Relaxed structures: F-43m InP(110) on R-3m CaCN2(11-20)

4 cells of InP(110) on 3 of CaCN2(11-20), with [1-11] along [4-40-1]; the film is strained by +0.0% and −3.9% in the plane and +1.3% along its normal. The learned potential PET-MAD placed the film on the substrate, for up to three pairs of terminations. DFT then relaxed up to 6 Å on each side of the interface, with the rest of the substrate held and the rest of the film rigid, and the same atoms of each slab alone.

The interface (30 C, 30 Ca, 44 In, 60 N and 44 P atoms), relaxed in r2SCAN+rVV10:
208
Lattice="-7.8787 5.8386 0 -8.258 -5.8386 0 0 0 53.76" pbc="T T F"
N -14.466 -0.651 6.809
N -9.087 -0.651 6.809
N -3.708 -0.651 6.809
C -13.43 0.005 6.782
C -8.051 0.005 6.782
C -2.672 0.005 6.782
N -12.392 0.66 6.788
N -7.013 0.66 6.788
N -1.634 0.66 6.788
Ca -9.496 -2.913 6.93
Ca -11.996 2.926 6.93
Ca -6.617 2.926 6.93
Ca -16.126 0.003 8.494
Ca -10.747 0.003 8.494
Ca -5.368 0.003 8.494
N -7.929 -3.416 8.623
C -12.192 -2.915 8.625
C -6.813 -2.915 8.625
N -11.076 -2.415 8.611
N -5.697 -2.415 8.611
N -10.429 2.423 8.623
N -5.05 2.423 8.623
C -9.313 2.923 8.625
N -8.197 3.424 8.611
N -14.577 -0.477 10.42
N -9.198 -0.477 10.42
N -3.819 -0.477 10.42
C -13.446 0.002 10.412
C -8.067 0.002 10.412
C -2.688 0.002 10.412
N -12.315 0.48 10.409
N -6.936 0.48 10.409
N -1.557 0.48 10.409
Ca -9.504 -2.918 10.466
Ca -12.004 2.921 10.466
Ca -6.625 2.921 10.466
N -7.949 -3.403 12.276
C -6.818 -2.919 12.276
N -11.066 -2.435 12.276
N -5.688 -2.435 12.276
Ca -10.758 0 12.276
Ca -5.379 0 12.276
Ca 0 0 12.276
N -10.449 2.435 12.276
N -5.07 2.435 12.276
C -9.318 2.919 12.276
C -3.939 2.919 12.276
N -8.187 3.404 12.276
Ca -9.508 -2.919 14.109
Ca -4.129 -2.919 14.109
N -14.578 -0.484 14.109
N -9.199 -0.484 14.109
N -3.82 -0.484 14.109
C -13.447 0 14.109
C -8.068 0 14.109
C -2.689 0 14.109
N -12.316 0.484 14.109
N -6.938 0.484 14.109
N -1.559 0.484 14.109
Ca -6.629 2.919 14.109
N -7.949 -3.403 15.943
C -6.818 -2.919 15.943
N -11.066 -2.435 15.943
N -5.688 -2.435 15.943
Ca -10.758 0 15.943
Ca -5.379 0 15.943
Ca 0 0 15.943
N -10.449 2.435 15.943
N -5.07 2.435 15.943
C -9.318 2.919 15.943
C -3.939 2.919 15.943
N -8.187 3.404 15.943
Ca -9.508 -2.919 17.776
Ca -4.129 -2.919 17.776
N -14.578 -0.484 17.776
N -9.199 -0.484 17.776
N -3.82 -0.484 17.776
C -13.447 0 17.776
C -8.068 0 17.776
C -2.689 0 17.776
N -12.316 0.484 17.776
N -6.938 0.484 17.776
N -1.559 0.484 17.776
Ca -6.629 2.919 17.776
N -7.94 -3.387 19.511
N -5.025 2.383 19.52
Ca -8.248 -5.824 19.566
C -12.181 -2.92 19.567
C -6.805 -2.932 19.61
N -11.076 -2.385 19.615
Ca -10.739 0.044 19.618
Ca -5.358 -0.039 19.616
C -9.325 2.947 19.642
N -8.19 3.41 19.574
N -5.666 -2.476 19.711
N -10.464 2.484 19.708
N -14.415 -0.496 21.257
Ca -9.52 -2.903 21.408
N -9.149 -0.48 21.417
C -13.3 -0.014 21.421
C -8.024 0.012 21.425
N -6.901 0.504 21.437
N -1.604 0.514 21.402
Ca -6.533 2.935 21.373
N -3.836 -0.505 21.536
C -2.719 0.002 21.473
N -12.182 0.469 21.585
Ca -12.002 2.917 21.651
N -7.577 -3.485 22.544
N -8.163 3.604 22.946
Ca -15.985 0.059 22.993
N -4.792 2.516 22.969
C -6.709 -2.864 23.102
C -9.225 3.07 23.163
C -11.97 -2.871 23.268
Ca -10.544 0.006 23.311
Ca -5.423 0.085 23.293
N -10.307 2.513 23.433
N -10.835 -2.437 23.59
N -5.783 -2.28 23.711
P -8.033 0.751 25.351
P -8.189 -4.757 25.575
In -10.318 -3.427 25.629
P -12.174 0.716 25.553
P -3.974 0.779 25.619
In -6.061 -3.369 25.747
In -10.133 2.178 25.757
In -6.036 2.129 26.028
In -8.126 -0.444 27.619
In -7.96 5.485 27.634
P -10.168 -1.939 27.69
P -9.924 3.856 27.657
P -6.088 -1.906 27.783
In -12.179 -0.45 27.759
In -4.033 -0.451 27.802
P -5.987 3.911 27.769
P -8.247 -4.893 29.824
In -6.224 -3.378 29.844
In -10.217 -3.342 29.817
P -8.058 0.922 29.792
P -12.08 0.978 29.847
In -10.029 2.476 29.817
P -3.995 0.997 29.866
In -6.051 2.449 29.861
P -10.159 -1.954 31.939
P -6.125 -1.954 31.939
In -12.163 -0.447 31.94
In -8.129 -0.447 31.94
In -4.095 -0.447 31.94
P -9.97 3.885 31.939
P -5.935 3.885 31.939
In -7.939 5.391 31.94
P -8.237 -4.873 34.048
In -10.241 -3.367 34.048
In -6.207 -3.367 34.048
P -12.081 0.966 34.048
P -8.047 0.966 34.048
P -4.013 0.966 34.048
In -10.051 2.472 34.048
In -6.017 2.472 34.048
P -10.159 -1.954 36.156
P -6.125 -1.954 36.156
In -12.163 -0.447 36.157
In -8.129 -0.447 36.157
In -4.095 -0.447 36.157
P -9.97 3.885 36.156
P -5.935 3.885 36.156
In -7.939 5.391 36.157
P -8.237 -4.873 38.265
In -10.241 -3.367 38.265
In -6.207 -3.367 38.265
P -12.081 0.966 38.265
P -8.047 0.966 38.265
P -4.013 0.966 38.265
In -10.051 2.472 38.265
In -6.017 2.472 38.265
P -10.159 -1.954 40.373
P -6.125 -1.954 40.373
In -12.163 -0.447 40.373
In -8.129 -0.447 40.373
In -4.095 -0.447 40.373
P -9.97 3.885 40.373
P -5.935 3.885 40.373
In -7.939 5.391 40.373
In -10.245 -3.388 42.444
In -6.211 -3.388 42.444
In -10.055 2.451 42.444
In -6.021 2.451 42.444
P -8.24 -4.904 42.505
P -12.085 0.934 42.505
P -8.05 0.934 42.505
P -4.016 0.934 42.505
P -10.156 -1.96 44.555
P -6.122 -1.96 44.555
P -9.966 3.879 44.555
P -5.932 3.879 44.555
In -12.157 -0.453 44.672
In -8.123 -0.453 44.672
In -4.088 -0.453 44.672
In -7.933 5.386 44.672
In -10.265 -3.788 46.25
In -6.231 -3.788 46.25
In -10.076 2.05 46.25
In -6.041 2.05 46.25
P -8.25 -5.064 46.935
P -12.095 0.775 46.935
P -8.061 0.775 46.935
P -4.026 0.775 46.935

The strained slab of F-43m InP(110) alone (44 In and 44 P atoms), relaxed in r2SCAN+rVV10:
88
Lattice="-7.8787 5.8386 0 -8.258 -5.8386 0 0 0 34.56" pbc="T T F"
P -8.269 -5.095 6.491
P -12.113 0.744 6.491
P -8.079 0.744 6.491
P -4.045 0.744 6.491
In -10.283 -3.811 7.175
In -6.249 -3.811 7.175
In -10.093 2.028 7.175
In -6.059 2.028 7.175
In -12.18 -0.465 8.75
In -8.146 -0.465 8.75
In -4.112 -0.465 8.751
In -7.956 5.374 8.75
P -10.177 -1.979 8.88
P -6.143 -1.979 8.88
P -9.988 3.86 8.88
P -5.953 3.86 8.88
P -8.262 -4.929 10.927
P -12.107 0.909 10.927
P -8.073 0.909 10.927
P -4.039 0.909 10.927
In -10.268 -3.412 10.987
In -6.234 -3.412 10.987
In -10.078 2.426 10.987
In -6.044 2.426 10.987
P -10.181 -1.977 13.063
P -6.147 -1.977 13.063
In -12.185 -0.471 13.064
In -8.151 -0.471 13.064
In -4.116 -0.471 13.064
P -9.991 3.862 13.063
P -5.957 3.862 13.063
In -7.961 5.368 13.064
P -8.259 -4.896 15.172
In -10.262 -3.39 15.172
In -6.228 -3.39 15.172
P -12.103 0.942 15.172
P -8.069 0.942 15.172
P -4.035 0.942 15.172
In -10.073 2.449 15.172
In -6.039 2.449 15.172
P -10.181 -1.977 17.28
P -6.147 -1.977 17.28
In -12.185 -0.471 17.281
In -8.151 -0.471 17.281
In -4.116 -0.471 17.281
P -9.991 3.862 17.28
P -5.957 3.862 17.28
In -7.961 5.368 17.281
P -8.259 -4.896 19.389
In -10.262 -3.39 19.389
In -6.228 -3.39 19.389
P -12.103 0.942 19.389
P -8.069 0.942 19.389
P -4.035 0.942 19.389
In -10.073 2.449 19.389
In -6.039 2.449 19.389
P -10.181 -1.977 21.497
P -6.147 -1.977 21.497
In -12.185 -0.471 21.497
In -8.151 -0.471 21.497
In -4.116 -0.471 21.497
P -9.991 3.862 21.497
P -5.957 3.862 21.497
In -7.961 5.368 21.497
P -8.262 -4.928 23.629
In -10.267 -3.411 23.568
In -6.232 -3.411 23.568
P -12.106 0.911 23.629
P -8.072 0.911 23.629
P -4.038 0.911 23.629
In -10.077 2.427 23.568
In -6.043 2.427 23.568
P -10.178 -1.983 25.679
P -6.143 -1.983 25.679
P -9.988 3.856 25.679
P -5.954 3.856 25.679
In -12.178 -0.476 25.796
In -8.144 -0.476 25.796
In -4.11 -0.476 25.796
In -7.955 5.363 25.796
In -10.287 -3.812 27.374
In -6.253 -3.812 27.374
In -10.097 2.027 27.374
In -6.063 2.027 27.374
P -8.272 -5.087 28.059
P -12.116 0.752 28.059
P -8.082 0.752 28.059
P -4.048 0.752 28.059
